Relaxed point defects in TiTc2Si6 (Fmmm)

Each is one defect in a periodic cell, named by the atoms that it adds and removes. Nearby atoms may have rearranged, and its site needn't be the most stable one. Unless it was free, the lattice is the bulk crystal's, which may come from another functional.

P in place of one Ti atom (PSi54Tc18Ti8), relaxed in r2SCAN:
81
Lattice="-6.7604 -6.7404 0 0 6.7404 11.621 -13.5209 13.4809 23.242" pbc="T T T"
P 0 0 0
Ti -2.244 0 3.846
Tc -6.76 -4.413 3.876
Si -2.255 2.23 5.141
Si -6.76 -2.238 5.151
Si -4.517 0 5.189
Si -9.015 -2.23 6.48
Si -6.76 0 6.454
Si -4.506 2.23 6.48
Tc -2.251 2.311 7.74
Tc -4.509 4.43 7.74
Ti -9.004 0 7.775
Si -4.502 2.247 9.026
Si -2.258 4.493 9.026
Si -6.76 0 9.055
Si -9.115 0 10.317
Si -6.76 2.251 10.338
Si -4.518 4.514 10.343
Tc -9.053 2.333 11.621
Tc -4.468 2.333 11.621
Tc -6.76 4.429 11.621
Ti -4.534 6.74 11.621
Si -11.278 2.227 12.899
Si -6.76 2.251 12.904
Si -9.003 4.514 12.899
Si -4.518 4.514 12.899
Si -6.76 6.74 12.942
Si -2.354 6.74 12.925
Si -13.521 2.228 14.232
Si -9.019 2.247 14.216
Si -11.263 4.493 14.216
Si -6.76 4.512 14.232
Si -9 6.74 14.201
Si -4.521 6.74 14.201
Tc -11.27 2.311 15.502
Tc -13.521 4.413 15.497
Tc -9.012 4.43 15.502
Ti -6.76 6.74 15.506
Si -11.266 4.511 16.762
Si -9.003 6.74 16.81
Si -6.76 8.978 16.772
Si -13.521 4.503 18.091
Si -11.278 6.74 18.053
Si -9.015 8.97 18.101
Ti -13.521 6.74 19.357
Tc -11.27 9.051 19.361
Tc -6.76 9.067 19.366
Tc -9.012 11.17 19.361
Si -13.521 8.968 20.631
Si -9.019 8.988 20.647
Si -11.263 11.234 20.647
Si -6.76 11.253 20.631
Si -15.76 6.74 20.662
Si -11.282 6.74 20.662
Si -17.927 6.74 21.938
Si -13.521 6.74 21.921
Si -15.764 8.967 21.964
Si -11.278 8.967 21.964
Si -13.521 11.23 21.959
Si -9.003 11.254 21.964
Tc -13.521 9.052 23.242
Tc -15.813 11.148 23.242
Tc -11.229 11.148 23.242
Ti -8.987 13.481 23.242
Si -15.764 8.967 24.52
Si -13.521 11.23 24.525
Si -11.167 13.481 24.546
Si -18.023 8.988 25.837
Si -15.779 11.234 25.837
Si -13.521 13.481 25.808
Tc -15.772 9.051 27.123
Tc -18.03 11.17 27.123
Ti -11.277 13.481 27.088
Si -15.775 11.251 28.383
Si -13.521 13.481 28.409
Si -11.266 15.71 28.383
Si -18.027 11.251 29.722
Si -15.764 13.481 29.674
Si -13.521 15.718 29.712
Ti -18.038 13.481 31.017
Tc -13.521 17.894 30.987

P in place of one Tc atom (PSi54Tc17Ti9), relaxed in r2SCAN:
81
Lattice="-6.7604 -6.7404 0 0 6.7404 11.621 -13.5209 13.4809 23.242" pbc="T T T"
Tc -6.76 -4.456 3.903
Si -6.76 -2.238 5.136
Si -2.255 2.217 5.146
Si -4.498 -0.014 5.189
Si -6.76 -0.009 6.446
Si -9.011 -2.245 6.471
Si -4.506 2.217 6.475
Ti -9.018 -0.019 7.748
Tc -2.25 2.3 7.74
Tc -4.495 4.407 7.735
Si -4.495 2.202 9.014
Si -2.265 4.492 9.016
Si -6.76 0.048 9.066
Si -9.004 -0.028 10.312
Si -6.76 2.324 10.375
Si -4.481 4.426 10.35
Ti -6.76 0.011 11.621
Tc -9.082 2.247 11.621
P -6.76 5.164 11.621
Ti -4.566 6.682 11.621
Si -11.289 2.216 12.909
Si -6.76 2.324 12.867
Si -9.04 4.426 12.892
Si -4.481 4.426 12.892
Si -2.244 6.712 12.93
Si -6.76 6.925 13.064
Si -9.026 2.202 14.228
Si -11.256 4.492 14.226
Si -9.014 6.719 14.215
Si -4.507 6.719 14.215
Si -13.521 2.288 14.267
Si -6.76 4.494 14.253
Tc -11.271 2.3 15.502
Tc -13.521 4.433 15.509
Tc -9.026 4.407 15.507
Ti -11.264 6.722 15.494
Ti -6.76 6.746 15.517
Si -11.271 4.495 16.771
Si -9.023 6.726 16.81
Si -6.76 8.969 16.786
Si -13.521 4.503 18.106
Si -11.259 6.726 18.053
Si -9.015 8.957 18.096
Ti -13.521 6.746 19.346
Tc -6.76 9.025 19.339
Tc -11.271 9.041 19.361
Tc -9.026 11.147 19.356
Si -15.774 6.719 20.648
Si -11.268 6.719 20.648
Si -9.026 8.942 20.635
Si -13.521 9.029 20.596
Si -11.256 11.232 20.637
Si -6.76 11.234 20.61
Si -13.521 6.925 21.8
Si -18.037 6.712 21.933
Si -15.753 8.956 21.954
Si -11.289 8.956 21.954
Si -9.04 11.167 21.971
Si -13.521 11.276 21.965
Tc -17.96 8.988 23.242
Tc -13.521 9.055 23.242
Tc -15.75 11.138 23.242
Tc -11.292 11.138 23.242
Ti -8.954 13.422 23.242
Si -15.753 8.956 24.53
Si -13.521 11.276 24.519
Si -11.277 13.453 24.551
Si -18.016 8.942 25.849
Si -15.785 11.232 25.847
Si -13.521 13.529 25.797
Tc -15.771 9.041 27.123
Tc -18.016 11.147 27.128
Ti -15.778 13.462 27.115
Si -15.771 11.236 28.392
Si -13.521 13.472 28.417
Si -11.266 15.698 28.388
Si -18.031 11.236 29.713
Si -15.783 13.467 29.674
Si -13.521 15.71 29.698
Ti -18.024 13.462 30.99
Tc -13.521 17.914 30.975

P in place of one Si atom (PSi53Tc18Ti9), relaxed in r2SCAN:
81
Lattice="-6.7604 -6.7404 0 0 6.7404 11.621 -13.5209 13.4809 23.242" pbc="T T T"
Tc -6.76 -4.409 3.873
Si -6.76 -2.234 5.144
Si -2.247 2.23 5.14
Si -4.517 0 5.181
Si -6.76 0 6.442
Si -9.017 -2.233 6.477
Si -4.504 2.233 6.477
Tc -2.254 2.316 7.748
Tc -4.506 4.424 7.748
Si -4.508 2.232 9.016
Si -2.252 4.509 9.016
Si -6.76 0 9.057
Si -9.01 0 10.31
Si -6.76 2.23 10.356
Si -4.508 4.509 10.35
Ti -11.269 0 11.62
Tc -9.011 2.316 11.625
Tc -4.51 2.316 11.625
Tc -6.76 4.429 11.621
Si -11.268 2.23 12.89
Si -6.76 2.248 12.895
Si -9.014 4.511 12.89
Si -4.507 4.511 12.89
Si -6.76 6.74 12.931
Si -2.289 6.74 12.909
Si -13.521 2.228 14.227
Si -9.017 2.242 14.22
Si -11.264 4.498 14.22
Si -6.76 4.513 14.227
Si -9.022 6.74 14.194
Si -4.499 6.74 14.194
Tc -11.257 2.305 15.496
Tc -13.521 4.409 15.494
Tc -9.024 4.435 15.496
Ti -6.76 6.74 15.494
Si -11.273 4.511 16.761
Si -9.004 6.74 16.802
Si -6.76 8.975 16.765
Si -13.521 4.507 18.107
Si -11.265 6.74 18.06
Si -9.017 8.974 18.098
Ti -13.521 6.74 19.38
Ti -9.019 6.74 19.362
Tc -11.266 9.056 19.369
Tc -6.76 9.052 19.369
Tc -9.015 11.165 19.369
Si -13.521 8.976 20.639
Si -9.012 8.972 20.637
Si -11.269 11.249 20.637
Si -6.76 11.246 20.639
Si -15.779 6.74 20.679
Si -11.263 6.74 20.679
Si -18.032 6.74 21.931
Si -13.521 6.74 21.937
Si -15.774 8.971 21.971
Si -11.268 8.971 21.971
Si -9.013 11.25 21.971
Si -13.521 11.251 21.977
Ti -15.773 6.74 23.241
Tc -13.521 9.052 23.242
Tc -15.771 11.165 23.246
Tc -11.271 11.165 23.246
Ti -13.521 13.481 23.263
Si -15.774 8.97 24.511
Si -13.521 11.233 24.516
Si -11.232 13.481 24.53
Si -18.024 8.983 25.841
Si -15.778 11.239 25.841
P -13.521 13.481 25.788
Tc -15.785 9.046 27.117
Tc -18.017 11.175 27.117
Ti -15.704 13.481 27.088
Ti -11.338 13.481 27.088
Si -15.768 11.251 28.382
Si -11.273 15.711 28.382
Si -13.521 13.481 28.483
Si -18.025 11.248 29.719
Si -15.776 13.481 29.681
Si -13.521 15.714 29.728
Ti -18.022 13.481 30.983
Tc -13.521 17.91 30.99
